Relaxed structures: R-3m RbHoO2(10-14) on Pnma CsPbBr3(010)

5 cells of RbHoO2(10-14) on 2 of CsPbBr3(010), with [20-2-1] along [001]; the film is strained by +4.5% and −2.1% in the plane and −0.9% along its normal. The learned potential PET-MAD placed the film on the substrate, for up to three pairs of terminations. DFT then relaxed up to 6 Å on each side of the interface, with the rest of the substrate held and the rest of the film rigid, and the same atoms of each slab alone.

The interface (48 Br, 16 Cs, 40 Ho, 80 O, 16 Pb and 40 Rb atoms), relaxed in r2SCAN+rVV10:
240
Lattice="7.9385 0 0 0 16.858 0 0 0 56" pbc="T T F"
Br 0.334 0.029 7.067
Br 3.622 4.257 7.072
Br 0.334 8.458 7.067
Br 3.622 12.686 7.072
Cs 7.91 3.66 7.354
Cs 4.011 7.874 7.354
Cs 7.91 12.089 7.354
Cs 4.011 16.303 7.354
Br 5.485 1.664 9.674
Br 6.424 5.88 9.676
Br 5.485 10.093 9.674
Br 6.424 14.309 9.676
Pb 3.96 4.213 9.995
Pb 0.011 8.424 9.991
Pb 3.96 12.642 9.995
Pb 0.011 16.853 9.991
Br 1.503 2.573 10.464
Br 2.468 6.785 10.463
Br 1.503 11.002 10.464
Br 2.468 15.214 10.463
Cs 3.791 0.582 13.026
Br 4.482 4.184 13.026
Cs 0.179 4.796 13.026
Br 7.426 8.398 13.026
Cs 3.791 9.011 13.026
Br 4.482 12.613 13.026
Cs 0.179 13.225 13.026
Br 7.426 16.827 13.026
Br 1.507 2.561 15.557
Br 2.463 6.776 15.557
Br 1.507 10.99 15.557
Br 2.463 15.204 15.557
Pb 0 0 15.965
Pb 3.969 4.215 15.965
Pb 0 8.429 15.965
Pb 3.969 12.643 15.965
Br 5.476 1.653 16.373
Br 6.432 5.868 16.373
Br 5.476 10.083 16.373
Br 6.432 14.297 16.373
Br 0.513 0.031 18.904
Cs 7.76 3.633 18.904
Br 3.457 4.245 18.904
Cs 4.148 7.847 18.904
Br 0.513 8.46 18.904
Cs 7.76 12.062 18.904
Br 3.457 12.674 18.904
Cs 4.148 16.276 18.904
Br 5.476 1.653 21.435
Br 6.432 5.868 21.435
Br 5.476 10.083 21.435
Br 6.432 14.297 21.435
Pb 0 0 21.844
Pb 3.969 4.215 21.844
Pb 0 8.429 21.844
Pb 3.969 12.643 21.844
Br 1.507 2.561 22.252
Br 2.463 6.776 22.252
Br 1.507 10.99 22.252
Br 2.463 15.204 22.252
Cs 0.24 4.867 24.646
Cs 3.801 9.009 24.721
Br 7.501 0.045 24.761
Cs 3.78 0.532 24.788
Br 7.494 8.4 24.755
Cs 0.299 13.323 24.842
Br 4.463 4.259 24.874
Br 4.61 12.626 24.857
Br 1.592 2.749 27.283
Br 1.702 11.026 27.344
Br 2.597 6.913 27.412
Br 2.461 15.042 27.399
Pb 4.186 12.688 27.611
Pb 4.092 4.407 27.66
Br 6.688 5.649 27.848
Br 5.315 1.708 27.955
Br 5.34 9.783 28.014
Br 6.47 14.466 28.006
Pb 7.894 0.408 28.159
Pb 7.87 8.305 28.171
O 7.684 0.897 30.33
Rb 2.673 9.436 30.268
O 7.658 7.79 30.352
Rb 1.91 12.781 30.356
Rb 2.384 2.618 30.581
Rb 2.321 6.009 30.637
Rb 2.574 16.073 30.578
O 7.648 11.087 30.831
Ho 6.23 2.664 30.936
O 7.678 4.309 30.92
Ho 6.251 5.992 30.935
O 4.72 4.332 30.985
Ho 6.185 9.489 30.99
Ho 6.268 12.791 31.042
O 7.716 14.464 31.012
O 4.74 7.686 31.14
O 4.693 11.122 31.142
Ho 6.232 16.051 31.052
O 4.75 0.94 31.19
O 4.72 14.47 31.153
O 6.086 2.658 33.124
O 6.088 6.016 33.128
Rb 0.7 7.754 33.244
O 6.073 9.394 33.165
O 6.044 12.764 33.209
O 6.095 16.149 33.207
Rb 0.704 0.94 33.263
Rb 0.682 11.091 33.341
Ho 4.542 0.966 33.388
Rb 0.624 4.337 33.41
Ho 4.529 4.341 33.379
Ho 4.534 7.713 33.364
Ho 4.489 11.093 33.381
Ho 4.499 14.437 33.4
Rb 0.664 14.431 33.452
O 3.028 2.666 33.585
O 3.027 6.009 33.582
O 3.014 9.379 33.598
O 3.007 12.774 33.629
O 3.017 16.152 33.602
O 4.432 0.979 35.665
O 4.432 4.351 35.665
O 4.432 7.722 35.665
O 4.432 11.094 35.665
O 4.432 14.466 35.665
Ho 2.89 2.644 35.893
Rb 6.858 2.643 35.895
Ho 2.89 6.016 35.893
Rb 6.858 6.015 35.895
Ho 2.89 9.387 35.893
Rb 6.858 9.386 35.895
Ho 2.89 12.759 35.893
Rb 6.858 12.758 35.895
Ho 2.89 16.131 35.893
Rb 6.858 16.129 35.895
O 1.346 0.935 36.121
O 1.346 4.307 36.121
O 1.346 7.678 36.121
O 1.346 11.05 36.121
O 1.346 14.422 36.121
O 2.8 2.665 38.183
O 2.8 6.037 38.183
O 2.8 9.408 38.183
O 2.8 12.78 38.183
O 2.8 16.151 38.183
Ho 1.258 0.959 38.411
Rb 5.226 0.957 38.413
Ho 1.258 4.33 38.411
Rb 5.226 4.329 38.413
Ho 1.258 7.702 38.411
Rb 5.226 7.7 38.413
Ho 1.258 11.073 38.411
Rb 5.226 11.072 38.413
Ho 1.258 14.445 38.411
Rb 5.226 14.444 38.413
O 7.652 2.621 38.64
O 7.652 5.993 38.64
O 7.652 9.364 38.64
O 7.652 12.736 38.64
O 7.652 16.107 38.64
O 1.169 0.979 40.701
O 1.169 4.351 40.701
O 1.169 7.722 40.701
O 1.169 11.094 40.701
O 1.169 14.466 40.701
Rb 3.594 2.643 40.931
Ho 7.565 2.644 40.929
Rb 3.594 6.015 40.931
Ho 7.565 6.016 40.929
Rb 3.594 9.386 40.931
Ho 7.565 9.387 40.929
Rb 3.594 12.758 40.931
Ho 7.565 12.759 40.929
Rb 3.594 16.129 40.931
Ho 7.565 16.131 40.929
O 6.02 0.935 41.158
O 6.02 4.307 41.158
O 6.02 7.678 41.158
O 6.02 11.05 41.158
O 6.02 14.422 41.158
O 7.475 2.665 43.22
O 7.475 6.037 43.22
O 7.475 9.408 43.22
O 7.475 12.78 43.22
O 7.475 16.151 43.22
Rb 1.962 0.957 43.449
Ho 5.933 0.959 43.447
Rb 1.962 4.329 43.449
Ho 5.933 4.33 43.447
Rb 1.962 7.7 43.449
Ho 5.933 7.702 43.447
Rb 1.962 11.072 43.449
Ho 5.933 11.073 43.447
Rb 1.962 14.444 43.449
Ho 5.933 14.445 43.447
O 4.389 2.621 43.676
O 4.389 5.993 43.676
O 4.389 9.364 43.676
O 4.389 12.736 43.676
O 4.389 16.107 43.676
O 5.808 0.949 45.775
O 5.808 4.32 45.775
O 5.808 7.692 45.775
O 5.808 11.063 45.775
O 5.808 14.435 45.775
Rb 0.21 2.638 45.998
Ho 4.297 2.635 46.013
Rb 0.21 6.01 45.998
Ho 4.297 6.007 46.013
Rb 0.21 9.382 45.998
Ho 4.297 9.378 46.013
Rb 0.21 12.753 45.998
Ho 4.297 12.75 46.013
Rb 0.21 16.125 45.998
Ho 4.297 16.122 46.013
O 2.721 0.949 46.176
O 2.721 4.32 46.176
O 2.721 7.692 46.176
O 2.721 11.063 46.176
O 2.721 14.435 46.176
O 4.079 2.636 48.288
O 4.079 6.008 48.288
O 4.079 9.38 48.288
O 4.079 12.751 48.288
O 4.079 16.123 48.288
Ho 2.483 0.95 48.363
Ho 2.483 4.321 48.363
Ho 2.483 7.693 48.363
Ho 2.483 11.064 48.363
Ho 2.483 14.436 48.363
O 1.053 2.637 48.597
O 1.053 6.009 48.597
O 1.053 9.38 48.597
O 1.053 12.752 48.597
O 1.053 16.124 48.597
Rb 6.487 0.951 48.844
Rb 6.487 4.323 48.844
Rb 6.487 7.694 48.844
Rb 6.487 11.066 48.844
Rb 6.487 14.437 48.844

The strained slab of R-3m RbHoO2(10-14) alone (40 Ho, 80 O and 40 Rb atoms), relaxed in r2SCAN+rVV10:
160
Lattice="7.9385 0 0 0 16.858 0 0 0 32" pbc="T T F"
Rb 2.34 2.658 6.92
Rb 2.339 6.03 6.921
Rb 2.348 9.402 6.924
Rb 2.333 12.774 6.92
Rb 2.349 16.145 6.924
O 7.711 0.974 7.138
O 7.711 4.345 7.138
O 7.711 7.716 7.138
O 7.711 11.089 7.138
O 7.711 14.459 7.138
O 4.724 0.974 7.439
Ho 6.302 2.66 7.377
O 4.723 4.346 7.439
Ho 6.302 6.031 7.377
O 4.723 7.718 7.439
Ho 6.304 9.403 7.377
O 4.723 11.088 7.439
Ho 6.301 12.774 7.376
O 4.723 14.461 7.439
Ho 6.304 16.146 7.377
O 6.073 2.66 9.524
O 6.073 6.031 9.524
O 6.074 9.403 9.525
O 6.073 12.775 9.524
O 6.074 16.146 9.525
Rb 0.66 0.973 9.711
Ho 4.51 0.974 9.7
Rb 0.658 4.345 9.712
Ho 4.509 4.345 9.699
Rb 0.658 7.716 9.712
Ho 4.509 7.717 9.7
Rb 0.659 11.088 9.711
Ho 4.509 11.088 9.699
Rb 0.656 14.46 9.713
Ho 4.509 14.46 9.699
O 3.01 2.659 9.915
O 3.01 6.031 9.915
O 3.01 9.402 9.915
O 3.009 12.774 9.915
O 3.01 16.146 9.915
O 4.424 0.985 11.994
O 4.424 4.357 11.994
O 4.424 7.729 11.994
O 4.424 11.1 11.994
O 4.424 14.472 11.994
Rb 6.85 2.649 12.223
Ho 2.882 2.651 12.221
Ho 2.882 6.022 12.221
Rb 6.85 6.021 12.223
Ho 2.882 9.394 12.221
Rb 6.85 9.392 12.223
Ho 2.882 12.765 12.221
Rb 6.85 12.764 12.223
Ho 2.882 16.137 12.221
Rb 6.85 16.136 12.223
O 1.337 0.941 12.45
O 1.337 4.313 12.45
O 1.337 7.685 12.45
O 1.337 11.056 12.45
O 1.337 14.428 12.45
O 2.792 2.671 14.512
O 2.792 6.043 14.512
O 2.792 9.414 14.512
O 2.792 12.786 14.512
O 2.792 16.158 14.512
Ho 1.25 0.965 14.74
Rb 5.218 0.963 14.742
Ho 1.25 4.336 14.74
Rb 5.218 4.335 14.742
Ho 1.25 7.708 14.74
Rb 5.218 7.707 14.742
Ho 1.25 11.079 14.74
Rb 5.218 11.078 14.742
Rb 5.218 14.45 14.742
Ho 1.25 14.451 14.74
O 7.644 2.627 14.968
O 7.644 5.999 14.968
O 7.644 9.37 14.968
O 7.644 12.742 14.968
O 7.644 16.114 14.968
O 1.161 0.985 17.03
O 1.161 4.357 17.03
O 1.161 7.729 17.03
O 1.161 11.1 17.03
O 1.161 14.472 17.03
Rb 3.586 2.649 17.26
Ho 7.557 2.651 17.258
Rb 3.586 6.021 17.26
Ho 7.557 6.022 17.258
Rb 3.586 9.392 17.26
Ho 7.557 9.394 17.258
Rb 3.586 12.764 17.26
Ho 7.557 12.765 17.258
Rb 3.586 16.136 17.26
Ho 7.557 16.137 17.258
O 6.012 0.941 17.487
O 6.012 4.313 17.487
O 6.012 7.685 17.487
O 6.012 11.056 17.487
O 6.012 14.428 17.487
O 7.467 2.671 19.548
O 7.467 6.043 19.548
O 7.467 9.414 19.548
O 7.467 12.786 19.548
O 7.467 16.158 19.548
Rb 1.954 0.963 19.778
Ho 5.925 0.965 19.776
Rb 1.954 4.335 19.778
Ho 5.925 4.336 19.776
Rb 1.954 7.707 19.778
Ho 5.925 7.708 19.776
Rb 1.954 11.078 19.778
Ho 5.925 11.079 19.776
Rb 1.954 14.45 19.778
Ho 5.925 14.451 19.776
O 4.38 2.627 20.005
O 4.38 5.999 20.005
O 4.38 9.37 20.005
O 4.38 12.742 20.005
O 4.38 16.114 20.005
O 5.8 0.955 22.104
O 5.8 4.326 22.104
O 5.8 7.698 22.104
O 5.8 11.07 22.104
O 5.8 14.441 22.104
Rb 0.202 2.645 22.326
Ho 4.289 2.641 22.341
Rb 0.202 6.016 22.326
Ho 4.289 6.013 22.341
Rb 0.202 9.388 22.326
Ho 4.289 9.385 22.341
Rb 0.202 12.759 22.326
Ho 4.289 12.756 22.341
Rb 0.202 16.131 22.326
Ho 4.289 16.128 22.341
O 2.713 0.955 22.505
O 2.713 4.326 22.505
O 2.713 7.698 22.505
O 2.713 11.07 22.505
O 2.713 14.441 22.505
O 4.071 2.643 24.617
O 4.071 6.014 24.617
O 4.071 9.386 24.617
O 4.071 12.757 24.617
O 4.071 16.129 24.617
Ho 2.475 0.956 24.692
Ho 2.475 4.327 24.692
Ho 2.475 7.699 24.692
Ho 2.475 11.071 24.692
Ho 2.475 14.442 24.692
O 1.045 2.643 24.926
O 1.045 6.015 24.926
O 1.045 9.387 24.926
O 1.045 12.758 24.926
O 1.045 16.13 24.926
Rb 6.479 0.957 25.173
Rb 6.479 4.329 25.173
Rb 6.479 7.7 25.173
Rb 6.479 11.072 25.173
Rb 6.479 14.444 25.173

The interface (48 Br, 16 Cs, 40 Ho, 80 O, 16 Pb and 40 Rb atoms), relaxed in r2SCAN+rVV10:
240
Lattice="7.9385 0 0 0 16.858 0 0 0 56" pbc="T T F"
Br 1.505 2.503 7.009
Br 2.477 6.724 7.009
Br 1.505 10.932 7.009
Br 2.477 15.153 7.009
Pb 3.928 4.142 7.231
Pb 0.044 8.354 7.231
Pb 3.928 12.571 7.231
Pb 0.044 16.783 7.231
Br 5.606 1.722 7.79
Br 6.309 5.936 7.796
Br 5.606 10.151 7.79
Br 6.309 14.365 7.796
Br 0.515 0.004 10.057
Cs 7.768 3.653 10.108
Br 3.457 4.221 10.061
Cs 4.153 7.87 10.107
Br 0.515 8.433 10.057
Cs 7.768 12.082 10.108
Br 3.457 12.65 10.061
Cs 4.153 16.299 10.107
Br 5.476 1.653 12.654
Br 6.432 5.868 12.654
Br 5.476 10.083 12.654
Br 6.432 14.297 12.654
Pb 0 0 13.062
Pb 3.969 4.215 13.062
Pb 0 8.429 13.062
Pb 3.969 12.643 13.062
Br 1.507 2.561 13.47
Br 2.463 6.776 13.47
Br 1.507 10.99 13.47
Br 2.463 15.204 13.47
Cs 3.791 0.582 16.001
Br 4.482 4.184 16.001
Cs 0.179 4.796 16.001
Br 7.426 8.398 16.001
Cs 3.791 9.011 16.001
Br 4.482 12.613 16.001
Cs 0.179 13.225 16.001
Br 7.426 16.827 16.001
Br 1.507 2.561 18.532
Br 2.463 6.776 18.532
Br 1.507 10.99 18.532
Br 2.463 15.204 18.532
Pb 0 0 18.94
Pb 3.969 4.215 18.94
Pb 0 8.429 18.94
Pb 3.969 12.643 18.94
Br 5.476 1.653 19.349
Br 6.432 5.868 19.349
Br 5.476 10.083 19.349
Br 6.432 14.297 19.349
Br 0.513 0.031 21.88
Cs 7.76 3.633 21.88
Br 3.457 4.245 21.88
Cs 4.148 7.847 21.88
Br 0.513 8.46 21.88
Cs 7.76 12.062 21.88
Br 3.457 12.674 21.88
Cs 4.148 16.276 21.88
Br 6.429 5.919 24.337
Br 5.43 10.052 24.341
Br 5.53 1.645 24.538
Br 6.495 14.28 24.468
Pb 4.046 4.255 24.817
Pb 0.043 0.001 24.894
Pb 7.869 8.487 24.883
Pb 4.049 12.618 24.88
Br 1.565 2.55 25.084
Br 2.341 6.683 25.071
Br 1.521 11.001 25.296
Br 2.555 15.231 25.345
Cs 0.163 4.728 27.457
Cs 0.301 13.38 27.612
Br 4.468 4.51 27.724
Cs 3.463 8.791 27.669
Br 4.825 12.197 27.664
Cs 3.486 0.908 27.76
Br 7.458 8.273 27.835
Br 7.744 0.172 27.915
Rb 5.479 6.669 30.493
Rb 5.67 10.103 30.498
O 2.848 8.384 30.634
O 2.838 1.622 30.664
Rb 5.481 3.303 30.693
Rb 5.346 13.443 30.684
Rb 5.624 16.772 30.671
O 2.857 15.149 30.8
O 2.858 5.024 30.918
O 2.877 11.753 30.905
Ho 1.411 16.805 31.034
Ho 1.481 3.329 31.117
O 7.845 5 31.096
Ho 1.45 6.706 31.082
Ho 1.47 10.076 31.098
O 7.865 11.769 31.144
O 7.826 1.665 31.218
O 7.845 8.397 31.236
Ho 1.498 13.439 31.16
O 7.833 15.09 31.184
O 1.262 6.693 33.236
O 1.266 16.811 33.213
O 1.273 3.327 33.259
Rb 3.837 8.382 33.323
O 1.275 10.072 33.25
O 1.269 13.444 33.288
Rb 3.791 1.629 33.367
Ho 7.648 1.639 33.442
Rb 3.782 5.027 33.445
Ho 7.628 5.016 33.428
Ho 7.64 8.383 33.437
Rb 3.8 11.73 33.447
Ho 7.63 11.752 33.438
Rb 3.781 15.135 33.417
Ho 7.637 15.125 33.44
O 6.142 3.33 33.646
O 6.142 6.688 33.647
O 6.144 10.077 33.647
O 6.138 16.81 33.64
O 6.141 13.438 33.652
O 7.55 1.652 35.721
O 7.55 5.023 35.721
O 7.55 8.395 35.721
O 7.55 11.766 35.721
O 7.55 15.138 35.721
Ho 6.008 3.317 35.948
Ho 6.008 6.688 35.948
Ho 6.008 10.06 35.948
Ho 6.008 13.431 35.948
Ho 6.008 16.803 35.948
Rb 2.037 3.315 35.95
Rb 2.037 6.687 35.95
Rb 2.037 10.059 35.95
Rb 2.037 13.43 35.95
Rb 2.037 16.802 35.95
O 4.464 1.608 36.177
O 4.464 4.979 36.177
O 4.464 8.351 36.177
O 4.464 11.722 36.177
O 4.464 15.094 36.177
O 5.919 3.337 38.239
O 5.919 6.709 38.239
O 5.919 10.081 38.239
O 5.919 13.452 38.239
O 5.919 16.824 38.239
Rb 0.406 1.63 38.468
Ho 4.376 1.631 38.467
Rb 0.406 5.001 38.468
Ho 4.376 5.003 38.467
Rb 0.406 8.373 38.468
Ho 4.376 8.374 38.467
Rb 0.406 11.744 38.468
Ho 4.376 11.746 38.467
Rb 0.406 15.116 38.468
Ho 4.376 15.117 38.467
O 2.832 3.293 38.695
O 2.832 6.665 38.695
O 2.832 10.037 38.695
O 2.832 13.408 38.695
O 2.832 16.78 38.695
O 4.287 1.652 40.757
O 4.287 5.023 40.757
O 4.287 8.395 40.757
O 4.287 11.766 40.757
O 4.287 15.138 40.757
Ho 2.744 3.317 40.985
Rb 6.712 3.315 40.987
Ho 2.744 6.688 40.985
Rb 6.712 6.687 40.987
Ho 2.744 10.06 40.985
Rb 6.712 10.059 40.987
Ho 2.744 13.431 40.985
Rb 6.712 13.43 40.987
Ho 2.744 16.803 40.985
Rb 6.712 16.802 40.987
O 1.2 1.608 41.214
O 1.2 4.979 41.214
O 1.2 8.351 41.214
O 1.2 11.722 41.214
O 1.2 15.094 41.214
O 2.655 3.337 43.275
O 2.655 6.709 43.275
O 2.655 10.081 43.275
O 2.655 13.452 43.275
O 2.655 16.824 43.275
Ho 1.113 1.631 43.503
Rb 5.08 1.63 43.505
Ho 1.113 5.003 43.503
Rb 5.08 5.001 43.505
Ho 1.113 8.374 43.503
Rb 5.08 8.373 43.505
Ho 1.113 11.746 43.503
Rb 5.08 11.744 43.505
Ho 1.113 15.117 43.503
Rb 5.08 15.116 43.505
O 7.507 3.293 43.732
O 7.507 6.665 43.732
O 7.507 10.037 43.732
O 7.507 13.408 43.732
O 7.507 16.78 43.732
O 0.988 1.621 45.831
O 0.988 4.993 45.831
O 0.988 8.364 45.831
O 0.988 11.736 45.831
O 0.988 15.107 45.831
Rb 3.328 3.311 46.053
Ho 7.415 3.308 46.068
Rb 3.328 6.682 46.053
Ho 7.415 6.679 46.068
Rb 3.328 10.054 46.053
Ho 7.415 10.051 46.068
Rb 3.328 13.426 46.053
Ho 7.415 13.422 46.068
Rb 3.328 16.797 46.053
Ho 7.415 16.794 46.068
O 5.839 1.621 46.232
O 5.839 4.993 46.232
O 5.839 8.364 46.232
O 5.839 11.736 46.232
O 5.839 15.107 46.232
O 7.197 3.309 48.344
O 7.197 6.68 48.344
O 7.197 10.052 48.344
O 7.197 13.424 48.344
O 7.197 16.795 48.344
Ho 5.601 1.622 48.419
Ho 5.601 4.994 48.419
Ho 5.601 8.365 48.419
Ho 5.601 11.737 48.419
Ho 5.601 15.108 48.419
O 4.171 3.31 48.653
O 4.171 6.681 48.653
O 4.171 10.053 48.653
O 4.171 13.424 48.653
O 4.171 16.796 48.653
Rb 1.667 1.623 48.9
Rb 1.667 4.995 48.9
Rb 1.667 8.367 48.9
Rb 1.667 11.738 48.9
Rb 1.667 15.11 48.9
